Relaxed point defects in BaPd (Cmcm)

Each is one defect in a periodic cell, named by the atoms that it adds and removes. Nearby atoms may have rearranged, and its site needn't be the most stable one. Unless it was free, the lattice is the bulk crystal's, which may come from another functional.

One interstitial H atom (Ba4HPd4), relaxed in r2SCAN with the lattice free:
9
Lattice="4.4234 0.0156 -4.6242 -0.0162 0.036 -9.2635 -11.0666 6.152 9.2198" pbc="T T T"
Pd 2.277 0.76 -10.599
Ba 0.117 1.738 -8.139
Pd 2.297 0.903 -5.785
H -2.078 2.133 -5.095
Ba 0.05 1.707 -3.434
Ba -6.531 4.632 -1.199
Pd -8.762 5.29 1.13
Ba -6.587 4.468 3.466
Pd -8.772 5.314 5.699
